Relaxed structures: In0.625Ga0.375As0.875Sb0.125/GaSb on GaSb(001)

Each layer is strained to the substrate's lattice, and an alloy is one quasirandom cell.

A superlattice of the two layers (As22Ga33In15Sb26), relaxed in r2SCAN:
96
Lattice="8.6394 0 0 0 8.6394 0 0 0 35.8695" pbc="T T T"
In 4.297 4.342 0.807
In 0.024 8.618 0.819
In 4.298 8.617 0.762
In 0.025 4.341 0.856
As 2.19 0.001 2.346
As 6.456 4.414 2.327
As 6.454 8.546 2.272
As 2.186 4.316 2.403
Ga 2.197 2.129 3.703
In 6.432 2.136 3.717
Ga 2.193 6.506 3.679
Ga 6.44 6.506 3.673
As 8.638 6.521 4.905
As 0.11 2.113 5.017
As 4.31 6.508 5.075
As 4.199 2.124 5.189
Ga 4.268 4.35 6.399
In 0.041 4.352 6.377
In 0.033 8.597 6.547
Ga 4.277 8.597 6.556
As 6.377 0 7.918
Sb 6.389 4.307 7.924
As 2.254 8.537 8.038
Sb 2.243 4.417 8.052
In 6.445 6.57 9.542
In 2.198 2.059 9.57
In 6.439 2.058 9.564
Ga 2.202 6.582 9.55
As 0.113 6.527 10.914
As 8.637 2.124 11.042
As 4.211 6.526 10.998
As 4.32 2.126 11.131
In 0.047 4.367 12.472
In 4.276 4.369 12.533
In 0.045 8.6 12.555
In 4.279 8.599 12.617
As 6.497 4.446 13.97
As 6.497 8.519 14.035
As 2.144 4.324 14.104
As 2.144 -0.001 14.164
Ga 2.148 2.173 15.443
In 6.488 2.178 15.371
Ga 2.149 6.469 15.44
Ga 6.492 6.467 15.413
As 4.323 6.471 16.744
As 0.082 2.172 16.824
As 4.236 2.171 16.802
As 8.637 6.47 16.766
Ga 0.017 4.335 18.119
Ga 4.304 4.335 18.105
Ga 0.017 8.628 18.1
Ga 4.304 8.627 18.087
Sb 6.477 0.004 19.606
Sb 6.477 4.318 19.619
Sb 2.164 8.623 19.641
Sb 2.164 4.339 19.655
Ga 6.479 2.157 21.147
Ga 6.479 6.484 21.141
Ga 2.163 2.157 21.151
Ga 2.163 6.484 21.185
Sb 0 2.159 22.681
Sb 4.322 2.159 22.684
Sb 4.331 6.482 22.692
Sb 8.631 6.482 22.69
Ga 4.324 0.002 24.218
Ga 8.638 0.002 24.218
Ga 4.324 4.319 24.216
Ga 8.638 4.319 24.216
Sb 2.162 0 25.745
Sb 2.162 4.321 25.745
Sb 6.48 4.319 25.75
Sb 6.48 0.001 25.751
Ga 2.163 2.16 27.276
Ga 6.48 2.16 27.278
Ga 2.163 6.481 27.28
Ga 6.48 6.481 27.282
Sb 0 2.158 28.802
Sb 4.323 2.159 28.81
Sb 0.002 6.481 28.81
Sb 4.321 6.481 28.817
Ga 8.638 0.004 30.341
Ga 4.323 4.316 30.344
Ga 8.638 4.316 30.333
Ga 4.323 0.004 30.351
Sb 2.155 0.011 31.873
Sb 6.486 0.003 31.883
Sb 2.154 4.308 31.86
Sb 6.487 4.316 31.871
Ga 2.151 2.166 33.423
Ga 6.49 2.166 33.42
Ga 2.149 6.473 33.372
Ga 6.49 6.473 33.408
Sb 4.322 2.172 34.927
Sb 0.019 6.468 34.921
Sb 4.302 6.467 34.881
Sb -0.001 2.17 34.964
